Relaxed structures: C2/m CuAl(001) on R-3m Bi(0001)

5 cells of CuAl(001) on 7 of Bi(0001), with [150] along [41-50]; the film is strained by +2.1% and +0.3% in the plane and −0.6% along its normal. The learned potential PET-MAD placed the film on the substrate, for up to three pairs of terminations. DFT then relaxed up to 6 Å on each side of the interface, with the rest of the substrate held and the rest of the film rigid, and the same atoms of each slab alone.

The interface (75 Al, 42 Bi and 75 Cu atoms), relaxed in r2SCAN+rVV10:
192
Lattice="-2.2618 11.7529 0 -9.0474 -7.8353 0 0 0 40.32" pbc="T T F"
Bi -9.053 -5.219 6.762
Bi -6.792 -1.302 6.762
Bi -2.268 -1.302 6.762
Bi -9.053 2.616 6.762
Bi -4.53 2.616 6.762
Bi -6.791 6.534 6.762
Bi -2.268 6.534 6.762
Bi -6.793 -3.911 8.363
Bi -9.055 0.007 8.363
Bi -4.531 0.007 8.363
Bi -0.007 0.007 8.363
Bi -6.793 3.925 8.363
Bi -2.269 3.925 8.363
Bi -4.531 7.842 8.363
Bi -9.05 -2.613 10.909
Bi -4.527 -2.613 10.909
Bi -6.788 1.305 10.909
Bi -2.265 1.305 10.909
Bi -9.05 5.223 10.909
Bi -4.527 5.223 10.909
Bi -2.265 9.14 10.909
Bi -9.058 -5.231 12.532
Bi -2.278 -1.293 12.534
Bi -4.567 2.638 12.529
Bi -2.274 6.535 12.51
Bi -6.793 6.551 12.5
Bi -6.751 -1.312 12.578
Bi -9.01 2.608 12.599
Bi -6.917 4.164 14.642
Bi -6.748 -4.024 14.696
Bi -9.008 -0.192 14.7
Bi -4.558 0.158 14.773
Bi -11.233 3.73 15.226
Bi -4.364 -2.666 16.019
Bi -4.136 6.876 16.231
Bi -6.961 1.458 16.288
Bi -1.349 3.626 16.283
Bi -9.027 5.274 16.736
Bi -4.58 3.691 16.807
Bi -8.121 -2.212 16.909
Bi -1.794 8.889 16.873
Bi -2.397 0.187 17.092
Cu -9 -5.623 18.34
Cu -5.789 -0.168 18.347
Cu -11.114 3.487 18.289
Cu -2.593 5.316 18.268
Cu -5.728 -2.765 18.366
Cu -8.472 0.33 18.411
Cu -8.514 2.977 18.398
Cu -5.258 5.791 18.421
Cu -5.344 8.392 18.359
Cu -2.53 2.588 18.477
Al -7.406 -4.264 19.549
Al -6.921 4.329 19.547
Al -10.122 -1.159 19.591
Al -4.261 1.194 19.625
Al -6.942 7.124 19.587
Al -3.793 9.853 19.559
Al -7.232 -1.376 19.777
Al -1.276 0.927 19.84
Al -9.995 1.761 19.762
Al -4.045 4.096 19.783
Al -4.27 -1.637 19.932
Al -7.017 1.572 19.938
Al -1.113 3.895 19.945
Al -9.749 4.667 19.946
Al -3.839 7.027 19.932
Cu -2.835 2.395 21.246
Cu -5.576 5.543 21.23
Cu -2.307 8.353 21.25
Cu -6.038 -3.092 21.259
Cu -8.632 -2.602 21.255
Cu -2.761 -0.26 21.267
Cu -8.748 0.05 21.263
Cu -5.46 2.893 21.274
Cu -8.189 6.008 21.26
Cu -2.435 10.968 21.334
Al -7.833 -4.643 22.513
Cu -4.408 -1.677 22.544
Al -4.665 0.84 22.525
Cu -7.114 1.461 22.546
Al -7.377 3.975 22.513
Cu -9.828 4.591 22.544
Al -1.504 6.322 22.523
Cu -3.956 6.948 22.546
Al -6.406 7.555 22.536
Al -4.234 9.442 22.532
Al -6.842 -1.056 22.609
Al -0.958 1.299 22.627
Al -9.546 2.081 22.616
Cu -1.23 3.817 22.564
Al -3.676 4.429 22.606
Cu -8.623 -2.58 23.813
Cu -2.742 -0.229 23.813
Cu -5.456 2.905 23.813
Cu -8.171 6.039 23.813
Cu -2.29 8.39 23.813
Cu -6.032 -3.101 23.879
Cu -8.747 0.033 23.879
Cu -2.866 2.384 23.879
Cu -5.58 5.518 23.879
Cu -2.413 11.003 23.879
Al -4.457 -1.706 25.121
Al -7.171 1.428 25.121
Al -1.29 3.778 25.121
Al -9.885 4.562 25.121
Al -4.004 6.912 25.121
Al -7.454 -4.319 25.335
Al -10.168 -1.185 25.335
Al -4.287 1.166 25.335
Al -7.001 4.3 25.335
Al -3.835 9.785 25.335
Al -7.286 -1.45 25.553
Al -1.405 0.9 25.553
Al -10 1.684 25.553
Al -4.119 4.034 25.553
Al -6.834 7.169 25.553
Cu -8.874 -5.539 26.79
Cu -5.707 -0.054 26.79
Cu -8.422 3.08 26.79
Cu -2.541 5.431 26.79
Cu -5.255 8.565 26.79
Cu -8.998 -2.924 26.859
Cu -3.117 -0.574 26.859
Cu -5.832 2.56 26.859
Cu -8.546 5.695 26.859
Cu -2.665 8.045 26.859
Al -4.895 -2.104 28.094
Cu -7.33 -1.471 28.124
Cu -1.449 0.879 28.124
Al -7.61 1.03 28.094
Cu -10.044 1.663 28.124
Al -1.729 3.381 28.094
Cu -4.164 4.013 28.124
Al -10.324 4.164 28.094
Al -4.443 6.515 28.094
Cu -6.878 7.148 28.124
Al -7.054 -3.974 28.154
Al -9.769 -0.839 28.154
Al -3.888 1.511 28.154
Al -6.602 4.645 28.154
Al -3.435 10.13 28.154
Cu -8.835 -5.516 29.399
Cu -8.974 -2.893 29.424
Cu -3.093 -0.542 29.424
Cu -5.669 -0.031 29.399
Cu -5.807 2.592 29.424
Cu -8.383 3.103 29.399
Cu -2.502 5.454 29.399
Cu -8.522 5.726 29.424
Cu -2.641 8.077 29.424
Cu -5.216 8.588 29.399
Al -7.373 -1.508 30.64
Al -1.492 0.842 30.64
Al -10.087 1.626 30.64
Al -4.207 3.977 30.64
Al -6.921 7.111 30.64
Al -4.524 -1.785 30.876
Al -7.238 1.349 30.876
Al -1.357 3.7 30.876
Al -9.952 4.483 30.876
Al -4.071 6.834 30.876
Al -7.508 -4.365 31.117
Al -10.222 -1.231 31.117
Al -4.341 1.12 31.117
Al -7.055 4.254 31.117
Al -3.889 9.739 31.117
Cu -5.901 -2.979 32.434
Cu -8.615 0.155 32.434
Cu -2.734 2.506 32.434
Cu -5.448 5.64 32.434
Cu -2.282 11.125 32.434
Cu -9.264 -5.891 32.468
Cu -6.097 -0.406 32.468
Cu -8.811 2.728 32.468
Cu -2.931 5.079 32.468
Cu -5.645 8.213 32.468
Al -7.918 -1.985 33.431
Al -2.037 0.366 33.431
Al -10.632 1.149 33.431
Al -4.752 3.5 33.431
Al -7.466 6.634 33.431
Cu -7.591 -4.443 33.584
Al -4.115 -1.433 33.593
Cu -4.424 1.042 33.584
Al -6.829 1.701 33.593
Al -0.948 4.052 33.593
Cu -7.138 4.176 33.584
Al -9.543 4.835 33.593
Cu -1.257 6.526 33.584
Al -3.662 7.186 33.593
Cu -3.972 9.66 33.584

The strained slab of C2/m CuAl(001) alone (75 Al and 75 Cu atoms), relaxed in r2SCAN+rVV10:
150
Lattice="-2.2618 11.7529 0 -9.0474 -7.8353 0 0 0 28.8" pbc="T T F"
Cu -9.065 -5.712 6.913
Cu -5.714 -2.801 6.873
Cu -5.898 -0.228 6.913
Cu -8.428 0.333 6.873
Cu -2.547 2.684 6.873
Cu -8.612 2.906 6.913
Cu -11.142 3.467 6.873
Cu -2.732 5.257 6.913
Cu -5.261 5.818 6.873
Cu -5.446 8.391 6.913
Al -7.437 -4.299 7.934
Al -7.507 -1.611 7.88
Al -10.152 -1.165 7.934
Al -1.626 0.74 7.88
Al -4.271 1.186 7.934
Al -10.221 1.523 7.88
Al -4.34 3.874 7.88
Al -6.985 4.32 7.934
Al -7.054 7.008 7.88
Al -3.818 9.805 7.934
Al -4.275 -1.562 8.288
Al -6.989 1.572 8.288
Al -1.108 3.922 8.288
Al -9.703 4.706 8.288
Al -3.822 7.057 8.288
Cu -6.058 -3.099 9.637
Cu -8.773 0.035 9.637
Cu -2.892 2.386 9.637
Cu -5.606 5.52 9.637
Cu -2.439 11.005 9.637
Cu -8.645 -2.595 9.678
Cu -2.764 -0.244 9.678
Cu -5.478 2.89 9.678
Cu -8.193 6.024 9.678
Cu -2.312 8.375 9.678
Al -7.867 -4.658 10.869
Cu -4.427 -1.684 10.902
Al -6.865 -1.061 10.889
Al -4.7 0.827 10.869
Al -0.984 1.29 10.889
Cu -7.141 1.45 10.902
Al -9.579 2.074 10.889
Cu -1.261 3.801 10.902
Al -7.414 3.961 10.869
Al -3.699 4.424 10.889
Cu -9.856 4.584 10.902
Al -1.533 6.312 10.869
Cu -3.975 6.935 10.902
Al -6.413 7.558 10.889
Al -4.248 9.446 10.869
Cu -6.054 -3.101 12.234
Cu -8.645 -2.58 12.169
Cu -2.764 -0.229 12.169
Cu -8.768 0.033 12.234
Cu -2.888 2.384 12.234
Cu -5.478 2.905 12.169
Cu -5.602 5.518 12.234
Cu -8.193 6.039 12.169
Cu -2.312 8.389 12.169
Cu -2.435 11.002 12.234
Al -4.479 -1.707 13.477
Al -7.193 1.427 13.477
Al -1.312 3.778 13.477
Al -9.907 4.561 13.477
Al -4.026 6.912 13.477
Al -7.476 -4.319 13.69
Al -10.19 -1.185 13.69
Al -4.309 1.166 13.69
Al -7.023 4.3 13.69
Al -3.857 9.784 13.69
Al -7.308 -1.451 13.909
Al -1.427 0.9 13.909
Al -10.022 1.684 13.909
Al -4.141 4.034 13.909
Al -6.856 7.168 13.909
Cu -8.896 -5.539 15.146
Cu -5.729 -0.054 15.146
Cu -8.444 3.08 15.146
Cu -2.563 5.43 15.146
Cu -5.277 8.564 15.146
Cu -9.02 -2.925 15.215
Cu -3.139 -0.574 15.215
Cu -5.853 2.56 15.215
Cu -8.568 5.694 15.215
Cu -2.687 8.045 15.215
Al -4.917 -2.104 16.45
Al -7.632 1.03 16.45
Al -1.751 3.381 16.45
Al -10.346 4.164 16.45
Al -4.465 6.515 16.45
Al -7.076 -3.974 16.509
Cu -7.352 -1.472 16.48
Al -9.79 -0.84 16.509
Cu -1.471 0.879 16.48
Al -3.91 1.511 16.509
Cu -10.066 1.662 16.48
Cu -4.186 4.013 16.48
Al -6.624 4.645 16.509
Cu -6.9 7.147 16.48
Al -3.457 10.129 16.509
Cu -8.857 -5.516 17.754
Cu -8.996 -2.893 17.779
Cu -3.115 -0.542 17.779
Cu -5.691 -0.031 17.754
Cu -5.829 2.592 17.779
Cu -8.405 3.103 17.754
Cu -2.524 5.453 17.754
Cu -8.544 5.726 17.779
Cu -2.663 8.077 17.779
Cu -5.238 8.587 17.754
Al -7.395 -1.509 18.996
Al -1.514 0.842 18.996
Al -10.109 1.625 18.996
Al -4.228 3.976 18.996
Al -6.943 7.11 18.996
Al -4.546 -1.786 19.231
Al -7.26 1.349 19.231
Al -1.379 3.699 19.231
Al -9.974 4.483 19.231
Al -4.093 6.833 19.231
Al -7.53 -4.365 19.472
Al -10.244 -1.231 19.472
Al -4.363 1.119 19.472
Al -7.077 4.253 19.472
Al -3.911 9.738 19.472
Cu -9.286 -5.891 20.823
Cu -5.923 -2.979 20.789
Cu -6.119 -0.406 20.823
Cu -8.637 0.155 20.789
Cu -2.756 2.505 20.789
Cu -8.833 2.728 20.823
Cu -2.952 5.078 20.823
Cu -5.47 5.64 20.789
Cu -5.667 8.213 20.823
Cu -2.304 11.124 20.789
Al -7.94 -1.985 21.786
Al -2.059 0.365 21.786
Al -10.654 1.149 21.786
Al -4.773 3.499 21.786
Al -7.488 6.634 21.786
Cu -7.612 -4.444 21.939
Al -4.137 -1.433 21.949
Cu -4.446 1.041 21.939
Al -6.851 1.701 21.949
Al -0.97 4.052 21.949
Cu -7.16 4.175 21.939
Al -9.565 4.835 21.949
Cu -1.279 6.526 21.939
Al -3.684 7.186 21.949
Cu -3.994 9.66 21.939

The interface (75 Al, 42 Bi and 75 Cu atoms), relaxed in r2SCAN+rVV10:
192
Lattice="-2.2618 11.7529 0 -9.0474 -7.8353 0 0 0 40.32" pbc="T T F"
Bi -9.053 -5.219 6.668
Bi -6.792 -1.302 6.668
Bi -2.268 -1.302 6.668
Bi -9.053 2.616 6.668
Bi -4.53 2.616 6.668
Bi -6.791 6.534 6.668
Bi -2.268 6.534 6.668
Bi -6.793 -3.911 8.269
Bi -9.055 0.007 8.269
Bi -4.531 0.007 8.269
Bi -0.007 0.007 8.269
Bi -6.793 3.925 8.269
Bi -2.269 3.925 8.269
Bi -4.531 7.842 8.269
Bi -9.05 -2.613 10.815
Bi -4.527 -2.613 10.815
Bi -6.788 1.305 10.815
Bi -2.265 1.305 10.815
Bi -9.05 5.223 10.815
Bi -4.527 5.223 10.815
Bi -2.265 9.14 10.815
Bi -9.063 -5.23 12.396
Bi -2.265 -1.304 12.421
Bi -9.053 2.603 12.446
Bi -6.763 6.527 12.441
Bi -2.274 6.513 12.402
Bi -6.759 -1.289 12.497
Bi -4.497 2.636 12.461
Bi -4.509 0.011 14.611
Bi -4.506 7.884 14.599
Bi -6.922 -4.035 14.839
Bi -9.213 -0.18 14.832
Bi -6.844 3.925 14.787
Bi -1.886 3.909 14.957
Bi -4.562 -2.64 16.152
Bi -6.864 1.201 16.151
Bi -4.407 5.205 16.172
Bi -11.231 3.669 16.464
Bi -8.749 -2.562 16.786
Bi -2.991 1.805 16.903
Bi -8.233 5.652 16.91
Bi -2.405 8.418 16.852
Cu -1.256 3.526 18.516
Cu -3.994 6.621 18.511
Cu -6.457 7.248 18.537
Cu -6.881 -1.337 18.611
Cu -1.02 0.992 18.585
Cu -9.576 1.821 18.569
Cu -3.709 4.083 18.596
Cu -9.846 4.305 18.589
Cu -4.496 -1.995 18.662
Cu -7.183 1.131 18.685
Al -8.344 -5.335 19.718
Al -5.138 0.153 19.699
Al -7.852 3.277 19.715
Al -5.706 5.152 19.747
Al -1.998 5.613 19.706
Al -4.719 8.749 19.655
Al -2.56 10.64 19.739
Al -6.189 -3.475 19.786
Cu -8.611 -2.843 19.77
Cu -2.727 -0.504 19.786
Al -8.889 -0.329 19.762
Cu -5.429 2.648 19.785
Cu -8.16 5.782 19.804
Cu -2.271 8.126 19.754
Al -2.986 2.01 19.881
Cu -3.917 6.706 21.037
Cu -4.357 -1.911 21.104
Cu -6.974 -1.419 21.11
Cu -1.074 0.918 21.097
Cu -7.061 1.229 21.118
Cu -9.693 1.723 21.083
Cu -1.2 3.581 21.085
Cu -3.801 4.071 21.101
Cu -9.789 4.352 21.081
Cu -6.514 7.199 21.074
Al -8.544 -2.784 22.34
Al -2.205 8.181 22.333
Al -2.66 -0.415 22.357
Al -5.366 2.714 22.361
Al -8.081 5.845 22.356
Al -8.696 -5.668 22.538
Al -5.522 -0.181 22.535
Al -8.244 2.953 22.534
Al -2.366 5.311 22.533
Al -5.066 8.441 22.515
Al -5.727 -3.08 22.76
Al -8.437 0.045 22.755
Al -2.543 2.41 22.777
Al -11.149 3.185 22.758
Al -5.263 5.541 22.75
Cu -7.297 -4.441 23.999
Cu -10.011 -1.307 23.999
Cu -4.13 1.044 23.999
Cu -6.844 4.178 23.999
Cu -3.678 9.663 23.999
Cu -3.986 -1.594 24.068
Cu -6.7 1.54 24.068
Cu -0.819 3.891 24.068
Cu -9.414 4.674 24.068
Cu -3.533 7.025 24.068
Cu -5.662 -3.037 25.332
Al -8.098 -2.403 25.302
Al -2.217 -0.053 25.302
Cu -8.376 0.097 25.332
Cu -2.496 2.448 25.332
Al -4.932 3.082 25.302
Cu -11.091 3.231 25.332
Cu -5.21 5.582 25.332
Al -7.646 6.216 25.302
Al -1.765 8.566 25.302
Al -9.106 -6.018 25.362
Al -5.939 -0.533 25.362
Al -8.653 2.601 25.362
Al -2.772 4.951 25.362
Al -5.487 8.085 25.362
Cu -7.339 -4.478 26.597
Cu -10.054 -1.344 26.597
Cu -4.173 1.006 26.597
Cu -6.887 4.141 26.597
Cu -3.72 9.625 26.597
Cu -4.027 -1.632 26.662
Cu -6.741 1.502 26.662
Cu -0.861 3.853 26.662
Cu -9.456 4.636 26.662
Cu -3.575 6.987 26.662
Al -5.632 -2.992 27.905
Al -8.346 0.142 27.905
Al -2.466 2.492 27.905
Al -11.061 3.276 27.905
Al -5.18 5.627 27.905
Al -8.499 -2.75 28.118
Al -2.619 -0.399 28.118
Al -5.333 2.735 28.118
Al -8.047 5.869 28.118
Al -2.166 8.219 28.118
Al -8.648 -5.64 28.337
Al -5.482 -0.156 28.337
Al -8.196 2.979 28.337
Al -2.315 5.329 28.337
Al -5.029 8.463 28.337
Cu -6.95 -4.15 29.597
Cu -7.084 -1.52 29.576
Cu -9.665 -1.016 29.597
Cu -1.203 0.83 29.576
Cu -3.784 1.335 29.597
Cu -9.798 1.614 29.576
Cu -3.917 3.964 29.576
Cu -6.498 4.469 29.597
Cu -6.631 7.098 29.576
Cu -3.332 9.953 29.597
Al -5.169 -2.607 30.848
Al -7.883 0.527 30.848
Al -2.002 2.877 30.848
Al -10.597 3.661 30.848
Al -4.716 6.011 30.848
Cu -8.602 -5.577 30.862
Al -8.873 -3.071 30.897
Al -2.992 -0.721 30.897
Cu -5.436 -0.093 30.862
Al -5.706 2.413 30.897
Cu -8.15 3.041 30.862
Cu -2.269 5.392 30.862
Al -8.42 5.547 30.897
Al -2.539 7.898 30.897
Cu -4.983 8.526 30.862
Cu -6.948 -4.149 32.226
Cu -7.089 -1.53 32.197
Cu -9.662 -1.015 32.226
Cu -1.208 0.821 32.197
Cu -3.781 1.336 32.226
Cu -9.803 1.604 32.197
Cu -3.922 3.955 32.197
Cu -6.495 4.47 32.226
Cu -6.637 7.089 32.197
Cu -3.329 9.954 32.226
Al -8.602 -5.581 33.443
Al -5.435 -0.097 33.443
Al -8.149 3.037 33.443
Al -2.269 5.388 33.443
Al -4.983 8.522 33.443
Al -8.598 -2.837 33.711
Al -5.422 -2.829 33.694
Al -2.717 -0.486 33.711
Al -8.136 0.305 33.694
Al -5.431 2.648 33.711
Al -2.255 2.656 33.694
Al -10.85 3.439 33.694
Al -8.145 5.782 33.711
Al -4.969 5.79 33.694
Al -2.264 8.133 33.711

The strained slab of C2/m CuAl(001) alone (75 Al and 75 Cu atoms), relaxed in r2SCAN+rVV10:
150
Lattice="-2.2618 11.7529 0 -9.0474 -7.8353 0 0 0 28.8" pbc="T T F"
Cu -4.444 -2.013 6.837
Cu -7.158 1.121 6.837
Cu -1.278 3.472 6.837
Cu -9.873 4.255 6.837
Cu -3.992 6.606 6.837
Cu -6.815 -1.324 6.851
Cu -0.935 1.027 6.852
Cu -9.53 1.811 6.851
Cu -3.649 4.161 6.851
Cu -6.363 7.295 6.851
Al -8.27 -5.327 7.839
Al -5.103 0.158 7.84
Al -7.817 3.292 7.839
Al -1.937 5.642 7.839
Al -4.651 8.776 7.84
Al -6.136 -3.478 7.886
Al -8.85 -0.344 7.886
Al -2.969 2.007 7.886
Al -5.683 5.141 7.886
Al -2.517 10.625 7.887
Cu -8.569 -2.842 8.012
Cu -2.688 -0.491 8.012
Cu -5.402 2.643 8.012
Cu -8.116 5.777 8.012
Cu -2.235 8.127 8.012
Cu -4.319 -1.901 9.331
Cu -6.941 -1.432 9.334
Cu -1.06 0.919 9.334
Cu -7.033 1.233 9.331
Cu -9.655 1.702 9.334
Cu -1.152 3.584 9.331
Cu -3.774 4.053 9.334
Cu -9.747 4.367 9.331
Cu -3.866 6.718 9.331
Cu -6.488 7.187 9.334
Al -8.508 -2.778 10.571
Al -2.628 -0.427 10.571
Al -5.342 2.707 10.571
Al -8.056 5.841 10.571
Al -2.175 8.192 10.571
Al -8.656 -5.658 10.726
Al -5.489 -0.173 10.726
Al -8.203 2.961 10.726
Al -2.323 5.312 10.726
Al -5.037 8.446 10.726
Al -5.708 -3.094 10.939
Al -8.423 0.041 10.939
Al -2.542 2.391 10.939
Al -11.137 3.175 10.939
Al -5.256 5.525 10.939
Cu -7.273 -4.443 12.213
Cu -9.988 -1.309 12.213
Cu -4.107 1.042 12.213
Cu -6.821 4.176 12.213
Cu -3.654 9.661 12.213
Cu -3.962 -1.596 12.282
Cu -6.677 1.538 12.282
Cu -0.796 3.889 12.282
Cu -9.391 4.672 12.282
Cu -3.51 7.023 12.282
Cu -5.639 -3.039 13.547
Al -8.075 -2.405 13.517
Al -2.194 -0.054 13.517
Cu -8.353 0.095 13.547
Cu -2.472 2.446 13.547
Al -4.908 3.08 13.517
Cu -11.067 3.229 13.547
Cu -5.186 5.58 13.547
Al -7.622 6.214 13.517
Al -1.742 8.564 13.517
Al -9.082 -6.02 13.576
Al -5.916 -0.535 13.576
Al -8.63 2.599 13.576
Al -2.749 4.949 13.576
Al -5.463 8.083 13.576
Cu -7.316 -4.48 14.811
Cu -10.03 -1.346 14.811
Cu -4.149 1.005 14.811
Cu -6.864 4.139 14.811
Cu -3.697 9.623 14.811
Cu -4.004 -1.634 14.877
Cu -6.718 1.5 14.877
Cu -0.837 3.851 14.877
Cu -9.432 4.634 14.877
Cu -3.551 6.985 14.877
Al -5.609 -2.994 16.119
Al -8.323 0.14 16.119
Al -2.442 2.491 16.119
Al -11.037 3.274 16.119
Al -5.157 5.625 16.119
Al -8.476 -2.752 16.333
Al -2.595 -0.401 16.333
Al -5.309 2.733 16.333
Al -8.024 5.867 16.333
Al -2.143 8.218 16.333
Al -8.625 -5.642 16.551
Al -5.458 -0.157 16.551
Al -8.172 2.977 16.551
Al -2.292 5.327 16.551
Al -5.006 8.461 16.551
Cu -6.927 -4.152 17.811
Cu -7.061 -1.522 17.79
Cu -9.642 -1.018 17.811
Cu -1.18 0.828 17.79
Cu -3.761 1.333 17.811
Cu -9.775 1.612 17.79
Cu -3.894 3.962 17.79
Cu -6.475 4.467 17.811
Cu -6.608 7.097 17.79
Cu -3.308 9.952 17.811
Cu -8.579 -5.579 19.076
Al -8.849 -3.073 19.112
Al -5.146 -2.609 19.063
Al -2.969 -0.723 19.112
Cu -5.412 -0.095 19.076
Al -7.86 0.525 19.063
Al -5.683 2.411 19.112
Al -1.979 2.875 19.063
Cu -8.127 3.039 19.076
Al -10.574 3.659 19.063
Cu -2.246 5.39 19.076
Al -8.397 5.545 19.112
Al -4.693 6.01 19.063
Al -2.516 7.896 19.112
Cu -4.96 8.524 19.076
Cu -6.925 -4.151 20.441
Cu -7.066 -1.532 20.411
Cu -9.639 -1.017 20.441
Cu -1.185 0.819 20.411
Cu -3.758 1.334 20.441
Cu -9.78 1.602 20.411
Cu -3.899 3.953 20.411
Cu -6.472 4.468 20.441
Cu -6.613 7.087 20.411
Cu -3.306 9.953 20.441
Al -8.579 -5.583 21.657
Al -5.412 -0.099 21.657
Al -8.126 3.036 21.657
Al -2.245 5.386 21.657
Al -4.96 8.52 21.657
Al -8.574 -2.839 21.926
Al -5.398 -2.831 21.909
Al -2.693 -0.488 21.926
Al -8.113 0.303 21.909
Al -5.408 2.646 21.926
Al -2.232 2.654 21.909
Al -10.827 3.437 21.909
Al -8.122 5.78 21.926
Al -4.946 5.788 21.909
Al -2.241 8.131 21.926

The interface (75 Al, 42 Bi and 75 Cu atoms), relaxed in r2SCAN+rVV10:
192
Lattice="-2.2618 11.7529 0 -9.0474 -7.8353 0 0 0 40.96" pbc="T T F"
Bi -9.053 -5.219 6.812
Bi -6.792 -1.302 6.812
Bi -2.268 -1.302 6.812
Bi -9.053 2.616 6.812
Bi -4.53 2.616 6.812
Bi -6.791 6.534 6.812
Bi -2.268 6.534 6.812
Bi -6.793 -3.911 8.413
Bi -9.055 0.007 8.413
Bi -4.531 0.007 8.413
Bi -0.007 0.007 8.413
Bi -6.793 3.925 8.413
Bi -2.269 3.925 8.413
Bi -4.531 7.842 8.413
Bi -9.05 -2.613 10.959
Bi -4.527 -2.613 10.959
Bi -6.788 1.305 10.959
Bi -2.265 1.305 10.959
Bi -9.05 5.223 10.959
Bi -4.527 5.223 10.959
Bi -2.265 9.14 10.959
Bi -6.791 6.529 12.536
Bi -9.04 -5.206 12.63
Bi -6.82 -1.298 12.556
Bi -2.264 -1.3 12.554
Bi -9.065 2.617 12.574
Bi -4.523 2.578 12.556
Bi -2.287 6.556 12.594
Bi -6.667 -3.927 14.837
Bi -6.637 3.933 14.812
Bi -2.33 3.921 14.82
Bi -4.459 -0.061 14.922
Bi -11.254 3.88 14.905
Bi -8.929 -0.024 15.088
Bi -4.732 7.889 15.065
Bi -9.019 -2.795 16.403
Bi -8.936 5.211 16.382
Bi -2.256 1.334 16.452
Bi -6.62 1.417 16.538
Bi -2.326 9.028 16.543
Bi -4.514 5.28 16.638
Bi -4.647 -2.468 17
Al -6.57 -3.833 19
Cu -9.041 -3.244 19.046
Al -3.46 1.616 19.05
Al -6.152 4.757 19.013
Cu -8.599 5.382 19.043
Cu -3.167 -0.907 19.082
Al -9.336 -0.741 19.087
Cu -5.893 2.23 19.069
Al -2.441 5.242 19.143
Cu -2.692 7.703 19.074
Al -3.008 10.249 19.086
Al -8.709 -5.675 19.294
Al -5.558 -0.235 19.273
Al -8.258 2.931 19.323
Al -5.086 8.39 19.251
Cu -7.392 -1.809 20.248
Cu -1.514 0.553 20.249
Cu -4.234 3.67 20.247
Cu -6.936 6.81 20.235
Cu -7.567 0.774 20.301
Cu -10.098 1.331 20.261
Cu -1.692 3.163 20.262
Cu -10.288 3.927 20.277
Cu -4.384 6.284 20.303
Cu -4.834 -2.343 20.365
Al -9.148 -3.297 21.546
Al -8.685 5.297 21.548
Al -3.242 -0.968 21.577
Al -5.973 2.148 21.568
Al -2.786 7.658 21.563
Al -6.258 -3.574 21.791
Al -8.951 -0.419 21.827
Al -3.062 1.937 21.8
Al -5.788 5.06 21.787
Al -2.611 10.551 21.818
Al -9.269 -6.171 22.047
Al -2.93 4.813 22.017
Al -5.646 7.928 22.042
Al -6.095 -0.704 22.054
Al -8.814 2.433 22.066
Cu -7.212 3.822 23.25
Cu -7.671 -4.802 23.252
Cu -7.807 -2.179 23.303
Cu -1.919 0.187 23.298
Cu -4.498 0.691 23.253
Cu -10.52 0.964 23.31
Cu -4.63 3.321 23.282
Cu -1.338 6.165 23.258
Cu -7.353 6.444 23.293
Cu -4.046 9.305 23.259
Al -9.582 -3.715 24.547
Al -3.701 -1.364 24.547
Al -6.415 1.77 24.547
Al -9.13 4.904 24.547
Al -3.249 7.255 24.547
Cu -9.304 -6.215 24.577
Al -5.861 -3.234 24.606
Cu -6.137 -0.73 24.577
Al -8.575 -0.1 24.606
Al -2.694 2.251 24.606
Cu -8.852 2.404 24.577
Cu -2.971 4.754 24.577
Al -5.408 5.385 24.606
Cu -5.685 7.888 24.577
Al -2.241 10.87 24.606
Cu -7.627 -4.774 25.841
Cu -4.46 0.711 25.841
Cu -7.174 3.845 25.841
Cu -1.294 6.196 25.841
Cu -4.008 9.33 25.841
Cu -7.772 -2.135 25.907
Cu -1.892 0.215 25.907
Cu -10.487 0.999 25.907
Cu -4.606 3.349 25.907
Cu -7.32 6.483 25.907
Al -9.334 -6.26 27.149
Al -6.167 -0.775 27.149
Al -8.881 2.359 27.149
Al -3.001 4.71 27.149
Al -5.715 7.844 27.149
Al -9.181 -3.368 27.363
Al -3.3 -1.017 27.363
Al -6.014 2.117 27.363
Al -8.729 5.251 27.363
Al -2.848 7.601 27.363
Al -6.318 -3.612 27.581
Al -9.032 -0.478 27.581
Al -3.151 1.873 27.581
Al -5.866 5.007 27.581
Al -2.699 10.492 27.581
Cu -4.711 -2.249 28.819
Cu -7.425 0.885 28.819
Cu -1.544 3.236 28.819
Cu -10.139 4.019 28.819
Cu -4.258 6.37 28.819
Cu -8.021 -5.096 28.887
Cu -4.855 0.389 28.887
Cu -7.569 3.523 28.887
Cu -1.688 5.874 28.887
Cu -4.403 9.008 28.887
Cu -6.351 -3.661 30.141
Al -6.631 -1.162 30.138
Cu -9.065 -0.527 30.141
Al -0.75 1.189 30.138
Cu -3.184 1.823 30.141
Al -9.345 1.972 30.138
Al -3.464 4.323 30.138
Cu -5.899 4.957 30.141
Al -6.178 7.457 30.138
Cu -2.732 10.442 30.141
Al -8.786 -3.024 30.183
Al -2.906 -0.673 30.183
Al -5.62 2.461 30.183
Al -8.334 5.595 30.183
Al -2.453 7.946 30.183
Cu -8.015 -5.1 31.375
Cu -4.712 -2.239 31.401
Cu -4.849 0.384 31.375
Cu -7.426 0.895 31.401
Cu -1.546 3.245 31.401
Cu -7.563 3.518 31.375
Cu -10.141 4.029 31.401
Cu -1.682 5.869 31.375
Cu -4.26 6.38 31.401
Cu -4.396 9.003 31.375
Al -6.475 -3.763 32.728
Al -9.189 -0.629 32.728
Al -3.308 1.721 32.728
Al -6.022 4.855 32.728
Al -2.856 10.34 32.728
Al -9.224 -6.144 33.102
Al -9.231 -3.409 33.104
Al -3.35 -1.058 33.104
Al -6.057 -0.66 33.102
Al -6.064 2.076 33.104
Al -8.771 2.474 33.102
Al -2.89 4.825 33.102
Al -8.779 5.21 33.104
Al -2.898 7.561 33.104
Al -5.605 7.959 33.102
Cu -5.062 -2.539 34.203
Cu -7.621 -2.011 34.151
Cu -1.74 0.339 34.151
Cu -7.776 0.595 34.203
Cu -10.335 1.123 34.151
Cu -1.895 2.946 34.203
Cu -4.454 3.474 34.151
Cu -10.49 3.729 34.203
Cu -4.609 6.08 34.203
Cu -7.168 6.608 34.151
